Relaxed structures: amorphous SiO2/HfO2 with an oxide layer of 75% Be and 25% Na

Each slab has the added oxide between SiO2 below and HfO2 above. Learned potentials melted, quenched and relaxed it. DFT then relaxed only its middle, for up to 12 steps.

A slab (Be6Hf24Na2O103Si24), relaxed in r2SCAN:
159
Lattice="10.5 0 0 0 10.5 0 0 0 28" pbc="T T F"
O 7.506 3.908 5.345
O 5.923 6.235 5.535
O 10.264 2.8 5.623
Si 8.931 3.667 6.132
Si 6.281 4.722 6.107
O 4.933 3.802 6.178
O 3.517 6.931 6.164
O 5.306 8.948 6.177
O 1.143 0.468 6.253
O 2.437 2.69 6.259
O 9.44 5.187 6.441
Si 5.055 7.336 6.401
O 4.754 1.205 6.471
Si 0.943 2.064 6.538
O 1.452 8.335 6.659
Si 3.985 2.627 6.808
O 1.377 5.684 6.984
Si 4.836 10.209 7.136
Si 2.263 7.018 7.167
Si 1.723 9.815 7.238
O 8.547 2.899 7.514
O 6.855 5.044 7.596
O 3.308 9.922 7.563
Si 10.419 5.594 7.663
O 5.298 7.05 7.988
O 0.447 2.175 8.108
O 3.798 2.827 8.412
O 10.167 6.987 8.439
O 5.816 10.239 8.441
Si 6.586 6.3 8.58
O 7.691 7.498 8.645
Si 9.658 3 8.693
O 2.628 7.058 8.748
O 1.031 9.946 8.66
O 10.247 4.505 8.845
Si 9.057 7.438 9.505
Si 3.377 3.802 9.721
O 4.482 4.988 9.777
Si 6.18 0.296 9.938
O 2.02 4.802 9.866
O 9.564 8.874 9.996
Si 0.67 9.093 9.997
O 6.428 1.934 10.092
O 9.072 2.401 10.057
Si 2.188 6.429 10.146
O 6.569 5.827 10.19
O 7.619 10.225 10.476
O 1.101 7.587 10.565
O 8.996 6.314 10.666
Si 7.713 2.503 10.977
O 5.085 10.195 11
O 3.311 2.872 11.079
Si 4.824 6.043 11.09
O 1.189 10.145 11.075
O 3.277 6.648 11.295
O 5.508 7.58 11.314
Si 7.729 5.633 11.42
O 7.723 4.022 11.514
Si 5.371 8.995 12.093
Si 8.033 10.419 12.061
Be 2.152 2.615 12.233
O 7.834 1.527 12.274
O 4.987 5.022 12.318
Be 4.085 3.725 12.422
O 9.57 10.172 12.616
Si 0.737 10.393 12.589
O 7.53 6.413 12.783
O 6.878 9.449 12.764
O 1.395 1.357 12.91
O 2.412 4.023 12.943
O 4.2 8.779 13.2
Be 2.802 8.165 13.277
O 1.371 9.058 13.42
O 4.621 2.739 13.542
Be 8.247 7.405 13.696
O 2.103 6.745 13.8
Be 0.704 7.605 13.8
O 9.769 7.332 14.105
Si 2.233 5.09 14.175
Na 5.67 6.582 14.44
Si 5.097 3.598 14.792
Na 2.598 1.847 14.894
O 6.559 4.274 14.915
O 0.878 4.692 14.918
O 3.76 4.809 14.956
O 7.594 7.939 15.065
Be 9.072 7.317 15.546
O 4.862 2.865 16.242
O 9.015 5.939 16.492
O 9.12 3.33 16.618
O 5.375 8.276 16.576
O 9.429 8.381 16.636
Hf 7.289 9.358 16.593
O 5.653 0.242 16.698
O 9.054 0.342 16.749
O 2.101 0.484 16.715
O 2.087 3.208 16.729
O 2.085 8.505 16.715
Hf 7.448 4.548 16.761
Hf 0.381 4.4 16.895
O 5.542 5.51 16.929
O 2.121 5.736 16.918
Hf 3.842 9.587 17.121
Hf 3.717 4.447 17.198
Hf 0.398 9.712 17.188
O 7.121 2.992 18.026
Hf 8.971 1.829 18.138
Hf 5.574 1.689 18.181
Hf 5.581 7.028 18.242
O 7.356 8.235 18.212
Hf 2.064 1.862 18.27
Hf 2.083 7.14 18.3
Hf 9.146 7.075 18.294
O 0.29 2.922 18.409
O 3.866 2.954 18.576
O 0.225 5.696 18.618
O 7.446 5.722 18.638
O 3.849 8.242 18.582
O 0.364 8.286 18.642
O 3.842 0.41 18.674
O 0.346 0.466 18.726
O 7.299 0.554 18.734
O 3.83 5.759 18.777
O 2.078 1.619 20.383
O 5.579 1.623 20.383
O 9.079 1.618 20.385
O 2.077 6.866 20.367
O 5.575 6.87 20.367
O 9.081 6.867 20.371
O 2.078 4.337 20.568
O 5.58 4.341 20.57
O 9.082 4.337 20.566
O 2.077 9.592 20.575
O 5.579 9.595 20.578
O 9.077 9.591 20.574
Hf 0.33 5.454 20.849
Hf 3.828 5.453 20.849
Hf 7.332 5.453 20.847
Hf 0.328 0.205 20.866
Hf 3.828 0.205 20.865
Hf 7.329 0.207 20.868
Hf 2.079 2.869 21.966
Hf 5.58 2.871 21.965
Hf 9.081 2.871 21.965
Hf 2.077 8.112 21.956
Hf 5.577 8.113 21.956
Hf 9.078 8.115 21.958
O 0.332 1.572 22.342
O 3.829 1.571 22.341
O 7.329 1.573 22.342
O 0.331 6.817 22.326
O 3.827 6.816 22.325
O 7.326 6.819 22.32
O 0.329 4.016 22.384
O 3.828 4.014 22.382
O 7.332 4.016 22.38
O 0.326 9.259 22.388
O 3.826 9.257 22.386
O 7.329 9.259 22.39

A slab (Be6Hf24Na2O103Si24), relaxed in r2SCAN:
159
Lattice="10.5 0 0 0 10.5 0 0 0 28" pbc="T T F"
O 0.204 5.249 5.468
O 2.096 7.242 5.602
O 9.776 2.42 5.723
O 10 7.893 5.824
O 7.37 8.236 5.807
O 7.091 1.838 5.869
O 4.869 7.239 5.938
O 8.949 10.359 5.932
Si 0.604 6.722 6.089
Si 10.411 3.842 6.305
Si 8.625 1.405 6.355
Si 3.409 7.758 6.447
Si 8.78 8.806 6.405
O 4.255 3.054 6.474
O 3.461 9.398 6.471
Si 6.324 7.329 6.659
Si 5.748 2.313 6.756
O 7.015 5.874 6.849
O 1.421 3.504 6.888
O 9.135 4.276 7.218
O 5.224 0.851 7.278
Si 2.862 2.906 7.395
Si 3.783 0.12 7.502
O 2.651 1.291 7.464
O 6.499 3.457 7.628
Si 7.624 4.631 7.673
O 0.657 6.54 7.706
O 3.221 7.095 7.925
O 8.755 1.414 7.998
O 6.136 8.044 8.123
O 8.639 8.682 8.054
Si 1.826 6.92 8.748
O 3.176 3.6 8.853
Si 7.291 8.768 9.013
O 3.758 9.966 8.963
O 7.843 4.937 9.236
O 7.026 10.352 9.261
Si 8.297 0.896 9.498
O 1.722 8.302 9.605
O 1.63 5.638 9.708
Si 2.593 9.61 10.037
O 1.58 0.365 10.193
O 8.075 2.355 10.217
Si 3.823 3.48 10.347
Si 8.287 3.947 10.427
O 1.194 3.031 10.499
O 5.417 3.803 10.481
O 7.706 8.231 10.503
O 9.181 10.469 10.531
O 9.754 4.541 10.601
Si 0.838 4.613 10.668
O 3.512 1.962 10.895
Si 1.883 1.68 11.099
O 3.288 4.5 11.449
O 3.374 9.402 11.447
Si 8.317 9.444 11.578
O 7.498 4.383 11.782
Si 5.883 4.333 11.969
O 1.056 5.296 12.129
Na 5.376 0.826 12.248
Na 7.936 6.594 12.342
O 7.192 10.194 12.328
O 5.568 5.871 12.487
O 1.466 1.487 12.608
Be 2.409 4.764 12.611
O 9.289 8.516 12.606
Si 3.224 9.133 13.044
O 5.418 3.306 13.115
O 3.63 7.568 13.249
Be 0.324 5.738 13.376
Be 0.972 0.409 13.486
O 1.655 9.416 13.458
Si 4.914 6.708 13.737
O 9.556 5.086 13.824
O 4.118 10.121 13.911
O 2.472 4.438 14.06
O 0.955 6.799 14.289
Hf 10.411 8.617 14.264
O 10.249 0.175 14.392
O 6.08 7.636 14.357
Hf 4.323 3.583 14.769
O 3.296 1.925 14.942
O 4.384 5.713 14.905
Be 3.843 0.472 15.146
Si 9.568 4.337 15.223
O 9.284 2.747 15.252
Be 9.886 1.254 15.527
Hf 2.233 5.755 15.658
Si 5.945 8.166 15.921
O 9.737 8.379 16.123
O 6.339 9.754 16.065
O 5.736 3.267 16.188
O 0.443 4.673 16.166
O 8.329 4.833 16.156
O 0.718 1.201 16.549
O 4.482 7.911 16.472
O 3.151 4.049 16.608
O 3.776 0.367 16.682
O 8.626 0.895 16.72
O 1.886 7.419 16.706
O 7.191 7.447 16.747
Hf 7.634 2.964 16.947
Hf 2.616 2.048 17.009
Hf 8.106 9.415 17.099
Be 7.812 5.979 17.264
O 6.844 4.942 18.04
Hf 0.279 7.854 18.021
O 9.274 6.236 18.107
Hf 5.245 0.438 18.192
O 9.27 2.945 18.222
Hf 4.969 4.191 18.202
Hf 3.456 7.828 18.211
Hf 10.204 1.11 18.265
Hf 10.428 4.63 18.278
O 4.072 2.273 18.387
O 4.118 5.922 18.404
O 9.67 9.587 18.398
O 6.655 2.236 18.524
O 1.327 2.479 18.62
O 6.947 9.748 18.64
O 1.351 5.984 18.667
O 1.734 9.067 18.65
O 4.292 9.446 18.876
O 0.29 0.684 20.274
O 5.538 0.683 20.275
O 0.289 4.182 20.272
O 5.538 4.183 20.277
O 0.288 7.689 20.273
O 5.539 7.682 20.273
O 2.817 0.687 20.468
O 8.067 0.681 20.474
O 2.817 4.186 20.47
O 8.065 4.18 20.47
O 2.816 7.688 20.466
O 8.066 7.684 20.472
Hf 1.703 2.436 20.757
Hf 6.951 2.43 20.76
Hf 1.703 5.938 20.754
Hf 6.952 5.932 20.759
Hf 1.7 9.438 20.755
Hf 6.952 9.433 20.76
Hf 4.286 0.684 21.86
Hf 9.54 0.682 21.862
Hf 4.289 4.185 21.862
Hf 9.54 4.181 21.857
Hf 4.286 7.686 21.857
Hf 9.539 7.685 21.86
O 0.334 2.436 22.23
O 5.583 2.433 22.234
O 0.335 5.937 22.227
O 5.585 5.937 22.233
O 0.33 9.438 22.229
O 5.577 9.433 22.227
O 3.141 2.437 22.286
O 8.393 2.433 22.287
O 3.143 5.938 22.281
O 8.394 5.932 22.282
O 3.136 9.437 22.285
O 8.388 9.433 22.293

A slab (Be6Hf24Na2O103Si24), relaxed in r2SCAN:
159
Lattice="10.5 0 0 0 10.5 0 0 0 28" pbc="T T F"
O 7.592 0.254 5.385
O 5.003 0.852 5.376
O 8.409 8.034 5.39
O 10.147 10.115 5.611
O 2.281 0.068 5.662
O 4.732 4.597 5.825
O 7.334 5.437 5.762
O 6.743 2.852 5.931
Si 8.635 9.6 5.913
Si 6.46 1.243 6.045
O 3.147 2.494 6.129
O 2.041 4.934 6.099
Si 3.574 0.929 6.174
O 9.927 5.965 6.195
Si 8.407 6.592 6.221
Si 6.264 4.363 6.38
Si 3.355 4.049 6.514
Si 0.918 10.482 6.56
Si 0.693 5.272 6.966
O 0.814 1.424 7.282
O 8.428 9.501 7.522
O 3.861 0.274 7.649
O 6.341 0.931 7.638
O 0.218 3.897 7.631
O 7.872 6.981 7.713
O 5.873 8.886 7.829
O 0.94 9.397 7.764
O 6.105 4.55 8.012
O 3.555 4.084 8.139
O 1.153 6.205 8.194
Si 7.405 8.448 8.217
Si 5.293 10.36 8.29
Si 0.314 2.493 8.372
O 9.287 2.164 8.765
Si 4.897 4.13 9.053
Si 0.557 9.615 9.345
O 9.584 10.236 9.616
O 1.289 2.581 9.675
Si 1.009 6.62 9.712
O 5.287 2.737 9.786
O 7.681 8.4 9.778
O 5.176 10.237 9.914
Si 8.996 1.188 10.048
O 0.641 8.157 9.963
O 1.556 0.075 10.214
O 4.734 5.243 10.228
O 2.442 6.354 10.318
O 7.467 1.262 10.515
O 10.354 5.849 10.56
Si 1.157 1.504 10.891
O 4.472 7.879 10.881
Si 6.411 2.466 10.972
Si 3.883 6.379 10.979
O 7.276 3.764 11.194
Si 5.173 9.289 11.246
O 10.048 1.545 11.282
Si 7.621 7.866 11.297
O 6.978 6.425 11.412
Be 7.573 5.099 11.697
O 6.637 9.001 11.931
Si 9.984 6.405 12.046
O 9.117 7.787 11.995
O 2.042 1.836 12.196
O 5.624 2.03 12.315
O 3.525 5.979 12.534
O 4.477 10.077 12.484
O 8.984 5.238 12.63
O 0.828 6.487 12.909
Be 5.362 0.77 13.06
Na 3.99 3.658 13.434
Si 2.333 6.699 13.464
Be 9.375 1.381 13.584
O 9.007 2.792 13.587
O 2.634 8.262 13.642
O 0.309 0.744 13.844
Si 1.728 1.54 13.8
Si 8.762 4.285 14.007
O 8.579 0.184 14.263
O 7.217 4.629 14.353
O 5.638 0.401 14.541
O 2.824 0.613 14.488
O 1.676 2.999 14.487
Hf 3.968 9.474 14.521
Be 10.013 10.02 14.473
O 2.51 5.875 14.867
O 4.795 7.617 15.099
O 9.797 4.799 15.151
O 0.083 8.906 15.32
Be 3.749 6.535 15.516
Hf 7.256 0.609 15.714
Hf 0.932 4.099 16.025
O 4.678 3.518 16.057
O 7.69 2.639 16.193
Hf 6.444 4.291 16.162
O 6.585 9.399 16.631
O 3.865 9.474 16.649
O 6.811 6.22 16.916
O 8.871 10.267 16.912
O 3.967 6.333 17.004
O 10.348 2.741 17.17
Hf 5.345 7.918 17.156
Hf 0.009 9.149 17.188
Be 1.082 1.782 17.322
O 2.318 2.732 17.265
O 1.224 5.389 17.544
O 1.211 0.262 17.606
O 6.721 1.097 17.933
Hf 4.235 2.952 17.972
O 6.332 3.726 18.146
O 1.578 8.198 18.116
Hf 8.193 2.684 18.243
Hf 2.919 9.867 18.345
Hf 2.612 6.419 18.426
Hf 7.965 6.475 18.52
Hf 7.613 9.923 18.468
O 9.233 8.063 18.61
O 6.652 8.031 18.789
O 3.919 1.084 18.871
O 8.905 4.645 18.871
O 4.002 8.136 18.911
Na 1.118 3.661 19.036
O 3.673 4.596 18.962
O 9.029 1.037 19.058
O 2.613 2.848 20.571
O 7.861 2.851 20.582
O 2.61 6.352 20.575
O 7.857 6.354 20.588
O 2.608 9.843 20.571
O 7.856 9.847 20.584
O 5.142 2.847 20.772
O 10.389 2.849 20.776
O 5.14 6.347 20.769
O 10.386 6.349 20.776
O 5.137 9.845 20.777
O 10.385 9.845 20.78
Hf 4.028 1.096 21.054
Hf 9.276 1.097 21.066
Hf 4.026 4.597 21.054
Hf 9.274 4.598 21.069
Hf 4.023 8.095 21.057
Hf 9.27 8.097 21.07
Hf 1.366 2.845 22.159
Hf 6.611 2.846 22.166
Hf 1.361 6.346 22.162
Hf 6.606 6.346 22.169
Hf 1.365 9.843 22.161
Hf 6.61 9.845 22.169
O 2.659 1.093 22.525
O 7.906 1.099 22.537
O 2.659 4.593 22.528
O 7.906 4.594 22.543
O 2.659 8.099 22.535
O 7.906 8.101 22.549
O 0.219 1.097 22.588
O 5.464 1.098 22.588
O 0.218 4.599 22.59
O 5.463 4.599 22.585
O 0.217 8.094 22.593
O 5.463 8.093 22.588

A slab (Be6Hf24Na2O103Si24), relaxed in r2SCAN:
159
Lattice="10.5 0 0 0 10.5 0 0 0 28" pbc="T T F"
O 1.678 7.81 5.262
O 2.26 10.498 5.495
O 1.025 2.388 5.704
O 9.948 6.637 5.727
O 1.518 5.007 5.76
O 4.038 8.484 5.914
O 7.526 5.428 6.033
Si 1.042 6.544 6.043
Si 2.509 8.99 6.02
Si 2.102 1.363 6.37
O 3.497 2.172 6.36
O 5.747 3.474 6.434
O 5.216 6.1 6.394
O 5.687 0.768 6.52
Si 0.705 3.779 6.479
O 9.637 4.157 6.453
Si 9.001 5.64 6.581
Si 6.244 4.941 6.88
Si 4.938 7.596 6.922
Si 4.978 2.168 6.974
O 6.199 8.6 7.194
O 1.365 6.654 7.642
O 2.074 9.091 7.572
Si 6.011 10.142 7.661
O 1.629 1.094 7.918
O 0.963 3.523 8.081
O 8.922 6.267 8.073
O 7.383 0.137 8.329
O 4.189 7.248 8.29
O 9.574 1.588 8.378
O 6.573 4.87 8.487
O 4.911 2.234 8.617
Si 1.471 7.997 8.568
Si 0.591 2.062 8.722
O 4.709 10.22 8.687
O 10.448 8.305 8.995
Si 8.236 1.189 9.197
O 7.473 2.588 9.231
Si 9.454 7.077 9.339
Si 4.58 1.03 9.638
Si 6.979 3.986 9.779
Si 3.879 7.312 9.881
O 2.33 7.784 9.91
O 10.295 6 10.239
O 8.211 7.627 10.227
O 0.695 2.236 10.317
O 3.243 1.373 10.508
O 4.119 5.861 10.503
O 8.522 0.634 10.696
O 5.67 3.744 10.671
O 8.136 4.615 10.732
O 5.716 0.807 10.756
O 4.703 8.325 10.844
Si 9.459 5.263 11.408
Si 4.661 4.707 11.484
O 3.318 3.808 11.743
Si 0.329 2.564 11.833
Si 3.199 2.226 11.904
Si 8.184 7.775 11.854
O 10.393 4.105 12.082
O 8.826 9.204 12.264
Si 8.626 0.416 12.395
Si 5.645 0.773 12.359
O 9.024 6.473 12.43
O 6.681 7.623 12.42
Si 5.184 8.249 12.393
O 9.788 1.619 12.56
O 1.72 2.052 12.652
O 4.385 1.675 12.848
O 5.434 5.159 12.768
O 7.127 1.109 12.876
O 5.397 9.779 12.925
O 4.147 7.664 13.44
O 1.165 10.06 13.902
Be 1.215 1.069 14.014
O 8.855 0.16 14.123
Be 5.942 5.552 14.096
Na 3.292 9.538 14.649
Be 3.742 6.922 14.726
Hf 10.145 9.262 14.87
O 7.219 5.616 15.002
O 4.748 5.829 15.176
O 8.109 8.464 15.212
Hf 7.017 10.258 15.218
O 5.225 0.662 15.29
O 1.047 1.78 15.329
Na 9.215 2.315 15.325
O 10.386 7.352 15.534
O 2.597 7.323 15.622
Be 4.2 4.788 16.205
Be 6.089 5.604 16.17
Hf 8.447 6.744 16.225
O 7.863 0.89 16.423
O 5.563 4.192 16.696
O 10.431 10.086 16.659
O 2.768 4.846 16.762
O 9.903 5.271 16.836
Hf 1.279 6.407 16.764
O 2.962 10.109 16.886
O 6.083 9.437 16.952
Hf 1.477 1.078 17.127
Hf 4.807 0.725 17.231
O 6.586 6.598 17.234
O 3.295 2.101 17.545
Be 7.766 1.295 17.928
O 8.427 2.754 18.003
O 8.544 7.882 18.003
O 1.157 7.844 18.13
O 6.16 1.832 18.211
O 0.858 2.678 18.18
Hf 6.25 8.202 18.437
Hf 2.748 3.81 18.506
Hf 6.455 3.79 18.471
Hf 9.815 4.058 18.479
O 4.385 7.58 18.501
Hf 2.919 8.88 18.528
Hf 9.848 9.286 18.475
O 8.316 0.031 18.907
O 1.179 5.129 18.918
O 1.175 10.362 18.948
O 4.588 4.59 19.034
O 8.055 5.039 19.021
O 4.532 10.186 19.002
O 2.868 3.82 20.614
O 6.37 3.82 20.615
O 9.87 3.822 20.617
O 2.87 9.07 20.603
O 6.367 9.073 20.604
O 9.87 9.076 20.602
O 2.869 1.097 20.798
O 6.369 1.097 20.801
O 9.869 1.101 20.799
O 2.87 6.344 20.809
O 6.37 6.345 20.807
O 9.87 6.347 20.797
Hf 1.118 5.23 21.098
Hf 4.619 5.23 21.099
Hf 8.12 5.23 21.099
Hf 1.118 10.482 21.085
Hf 4.618 10.481 21.083
Hf 8.119 10.484 21.084
Hf 2.869 2.563 22.193
Hf 6.369 2.563 22.195
Hf 9.87 2.563 22.197
Hf 2.87 7.819 22.19
Hf 6.37 7.819 22.19
Hf 9.87 7.818 22.184
O 1.119 1.413 22.616
O 4.617 1.414 22.614
O 8.119 1.414 22.618
O 1.12 3.856 22.57
O 4.618 3.856 22.568
O 8.118 3.856 22.572
O 1.115 6.669 22.619
O 4.62 6.669 22.622
O 8.123 6.67 22.619
O 1.118 9.109 22.556
O 4.617 9.11 22.557
O 8.116 9.109 22.553

A slab (Be6Hf24Na2O103Si24), relaxed in r2SCAN:
159
Lattice="10.5 0 0 0 10.5 0 0 0 28" pbc="T T F"
O 0.426 2.668 5.297
O 3.056 2.138 5.419
O 5.72 2.302 5.362
O 8.345 2.953 5.449
O 6.562 4.777 5.928
Si 6.883 3.196 6.057
Si 4.426 1.811 6.21
Si 9.728 3.36 6.157
Si 1.737 2.535 6.253
O 10.031 4.957 6.282
O 4.343 6.039 6.252
O 3.531 8.483 6.33
O 1.696 6.511 6.431
O 4.562 0.267 6.586
Si 3.181 6.99 6.832
O 1.871 3.975 7.021
Si 5.746 5.693 6.976
Si 0.891 5.282 7.122
O 1.403 1.349 7.329
O 6.633 6.939 7.464
Si 4.098 9.515 7.453
O 4.299 2.592 7.633
O 6.863 2.815 7.652
O 9.836 2.84 7.712
O 9.449 0.381 8.187
Si 0.095 1.511 8.284
O 5.412 4.876 8.338
O 5.341 8.984 8.342
Si 5.512 3.273 8.452
O 3.284 7.019 8.466
O 7.892 8.933 8.514
O 2.936 9.624 8.604
O 0.522 5.616 8.661
Si 6.588 8.017 8.668
Si 8.784 9.966 9.322
Si 1.888 6.515 9.369
O 0.482 1.776 9.811
O 5.606 2.912 10.035
O 6.238 7.316 10.114
O 1.575 7.945 10.069
Si 2.691 9.197 10.151
O 7.789 0.264 10.334
O 9.893 9.271 10.305
O 2.306 5.414 10.433
O 2.146 0.071 10.846
O 8.48 7.245 10.893
O 3.967 8.674 10.934
Si 1.551 1.547 10.998
O 2.57 2.816 11.043
Be 5.14 7.832 11.079
O 6.841 4.894 11.314
Si 5.69 3.748 11.443
Si 2.769 4.358 11.536
Si 9.475 8.319 11.563
O 4.347 4.596 11.691
Si 7.23 6.444 11.673
Si 7.88 0.387 11.935
O 8.621 1.757 12.293
O 9.941 4.107 12.339
O 0.733 1.682 12.393
O 5.829 7.247 12.417
O 8.675 9.507 12.501
O 0.03 7.63 12.613
O 6.477 0.246 12.666
O 5.76 2.714 12.716
Si 9.918 2.569 12.815
O 2.045 4.735 12.944
O 8.156 6.27 13.022
O 3.967 0.693 13.102
O 2.247 8.977 13.216
Si 5.463 1.262 13.437
Hf 10.331 5.633 13.562
Be 0.824 8.786 13.609
Si 3.336 9.889 13.928
Si 5.121 7.346 13.977
Be 2.601 5.655 14.116
Be 8.936 9.577 14.148
O 3.955 6.295 14.176
O 4.641 8.888 14.23
O 10.029 2.638 14.408
Na 1.971 2.275 14.46
Be 8.034 6.698 14.474
O 10.428 9.527 14.526
O 1.346 5.775 15.027
O 6.348 6.936 14.977
O 8.423 8.223 14.992
O 8.48 0.383 15.108
O 5.639 1.194 15.05
O 9.109 5.644 15.098
O 2.628 0.18 15.169
Be 7.239 7.83 15.965
Hf 9.185 2.078 16.123
Hf 9.346 9.591 16.506
O 7.711 3.528 16.637
Na 5.409 5.378 16.633
O 0.026 3.77 16.745
O 3.392 4.151 16.71
O 7.022 9.127 16.825
Hf 5.81 0.297 16.853
O 0.014 0.773 16.878
O 0.669 8.799 16.859
Hf 8.965 5.097 17.141
O 7.754 6.75 17.14
O 4.033 9.648 17.068
Hf 2.01 10.487 17.06
Hf 1.651 5.059 17.151
O 7.796 1.113 17.569
O 2.578 1.604 17.897
O 10.484 6.141 17.924
O 2.424 6.929 17.948
O 5.34 1.784 18.034
O 5.395 6.978 18.302
Hf 3.714 3.11 18.432
Hf 7.116 2.858 18.535
Hf 3.907 8.223 18.51
Hf 0.602 7.875 18.582
Hf 7.076 8.025 18.583
O 9.138 8.839 18.595
O 5.561 4.116 18.942
O 8.633 4.24 18.959
O 2.131 4.304 18.979
O 2.076 9.386 18.959
O 5.663 9.478 19.019
O 0.294 2.972 20.633
O 3.796 2.972 20.63
O 7.304 2.97 20.633
O 0.294 8.223 20.622
O 3.795 8.224 20.623
O 7.299 8.219 20.625
O 7.297 0.247 20.814
O 0.294 0.25 20.817
O 3.798 0.25 20.819
O 0.292 5.497 20.825
O 3.793 5.497 20.826
O 7.296 5.496 20.825
Hf 2.042 4.383 21.116
Hf 5.544 4.385 21.117
Hf 9.044 4.379 21.12
Hf 2.044 9.636 21.103
Hf 5.546 9.633 21.106
Hf 9.045 9.63 21.103
Hf 0.294 1.715 22.212
Hf 3.797 1.719 22.212
Hf 7.297 1.712 22.212
Hf 0.293 6.971 22.209
Hf 3.792 6.972 22.209
Hf 7.295 6.969 22.211
O 2.045 0.569 22.631
O 5.549 0.568 22.635
O 9.043 0.564 22.633
O 2.046 3.01 22.587
O 5.544 3.011 22.587
O 9.045 3.007 22.595
O 2.042 5.822 22.639
O 5.544 5.824 22.639
O 9.042 5.82 22.642
O 2.041 8.263 22.575
O 5.541 8.265 22.581
O 9.045 8.262 22.581

A slab (Be6Hf24Na2O103Si24), relaxed in r2SCAN:
159
Lattice="10.5 0 0 0 10.5 0 0 0 28" pbc="T T F"
O 8.34 2.939 5.287
O 9.342 5.638 5.526
O 2.795 9.296 5.717
O 4.373 0.968 5.875
O 0.444 3.66 5.885
O 0.24 7.899 5.85
Si 9.357 4.074 5.973
O 2.63 5.498 5.991
O 7.881 7.636 6.247
O 5.598 9.187 6.297
O 5.832 3.13 6.415
Si 9.432 7.019 6.394
Si 4.148 9.952 6.422
O 2.979 3.093 6.492
Si 1.805 4.212 6.617
O 5.072 6.774 6.585
Si 1.552 8.604 6.59
Si 4.413 2.364 6.723
Si 7.42 2.819 6.695
Si 6.339 7.835 6.861
Si 3.541 6.37 7.039
O 8.438 3.956 7.371
O 2.469 7.542 7.454
O 0.802 9.751 7.453
O 7.462 1.465 7.628
O 9.897 6.681 7.934
O 3.784 10.035 8.015
O 1.189 4.68 8.073
O 4.423 2.023 8.311
O 3.766 5.393 8.314
O 6.7 7.83 8.439
Si 0.62 0.262 8.693
O 9.77 1.144 8.679
O 1.883 1.278 8.693
Si 3.447 0.871 8.876
Si 0.252 5.694 8.934
Si 8.202 1.289 9.083
O 7.767 10.284 9.632
Si 4.256 5.36 9.839
O 5.843 5.71 9.93
O 1.196 6.643 9.89
Si 6.618 7.138 9.875
O 0.478 9.819 9.995
O 9.878 4.97 10.131
O 7.869 2.261 10.33
O 8.123 6.809 10.263
O 3.848 1.111 10.444
O 3.805 3.919 10.407
O 3.665 6.623 10.62
O 6.098 8.39 10.775
Si 7.124 9.636 10.998
Si 2.183 7.009 11.14
Si 4.114 2.54 11.228
Si 8.995 5.872 11.229
O 2.218 8.619 11.42
Si 1.101 9.797 11.486
O 6.379 0.39 11.675
Si 6.99 1.894 11.721
O 5.66 2.817 11.674
O 1.397 0.868 11.762
Na 10.045 2.946 11.752
O 8.211 9.065 12.034
O 9.837 6.953 12.132
O 8.178 4.925 12.195
O 3.189 2.533 12.534
O 2.053 6.163 12.512
O 0.134 9.395 12.712
Si 9.412 8.356 12.847
O 7.931 2.049 12.967
Si 2.128 1.45 13.139
Na 5.863 4.677 13.139
O 2.864 0.137 13.71
Be 8.479 4.572 13.704
O 9.686 3.658 13.93
O 1.089 2.123 14.106
Be 8.811 2.417 14.198
Hf 2.59 6.047 14.4
O 8.964 8.205 14.39
O 3.95 4.496 14.492
O 7.402 4.588 14.721
O 3.852 7.71 14.701
O 5.347 2.11 14.772
Be 0.486 3.431 14.813
O 1.252 7.805 14.832
Be 7.443 8.278 14.775
Hf 2.673 9.266 15.058
O 6.536 9.486 15.073
O 1.166 4.933 15.19
O 6.656 7.054 15.229
O 8.67 1.5 15.405
Si 4.282 3.158 15.414
Hf 6.778 0.906 15.532
Be 7.075 5.619 15.72
O 2.975 2.442 16.07
Hf 10.389 8.109 16.316
O 0.042 3.046 16.433
Hf 5.345 8.04 16.432
O 9.263 6.432 16.536
O 4.043 9.698 16.497
O 9.298 9.797 16.62
O 1.386 9.771 16.652
O 4.284 6.319 16.831
O 4.902 3.619 16.855
Hf 10.467 1.107 16.959
Hf 0.214 4.915 17.113
O 6.718 5.481 17.289
O 6.742 0.58 17.41
O 1.228 6.91 17.383
Be 5.219 5.016 17.469
O 6.812 8.223 17.86
O 1.678 1.355 18.105
Hf 3.21 2.928 18.067
O 1.878 4.519 18.124
Hf 2.953 10.208 18.216
Hf 2.925 6.375 18.32
Hf 8.13 6.492 18.28
Hf 8.074 9.895 18.265
O 9.433 0.988 18.602
O 4.167 1.187 18.696
O 9.447 4.955 18.68
O 9.351 8.18 18.662
O 3.764 8.261 18.664
O 4.283 4.793 18.799
O 2.926 2.976 20.367
O 8.178 2.976 20.357
O 2.928 6.475 20.368
O 8.179 6.476 20.357
O 2.926 9.978 20.368
O 8.177 9.977 20.358
O 0.205 2.973 20.557
O 5.452 2.972 20.562
O 0.206 6.473 20.555
O 5.453 6.471 20.56
O 0.204 9.971 20.559
O 5.452 9.972 20.562
Hf 9.591 1.222 20.842
Hf 9.591 4.722 20.842
Hf 9.592 8.222 20.842
Hf 4.339 1.222 20.854
Hf 4.339 4.721 20.854
Hf 4.341 8.221 20.852
Hf 1.674 2.971 21.95
Hf 6.928 2.971 21.944
Hf 1.674 6.471 21.949
Hf 6.928 6.471 21.943
Hf 1.674 9.971 21.95
Hf 6.928 9.97 21.944
O 2.969 1.225 22.326
O 8.221 1.224 22.314
O 2.968 4.722 22.325
O 8.221 4.724 22.312
O 2.969 8.224 22.324
O 8.22 8.223 22.312
O 0.528 1.222 22.37
O 5.782 1.221 22.375
O 0.527 4.723 22.371
O 5.781 4.721 22.375
O 0.527 8.22 22.372
O 5.781 8.221 22.375
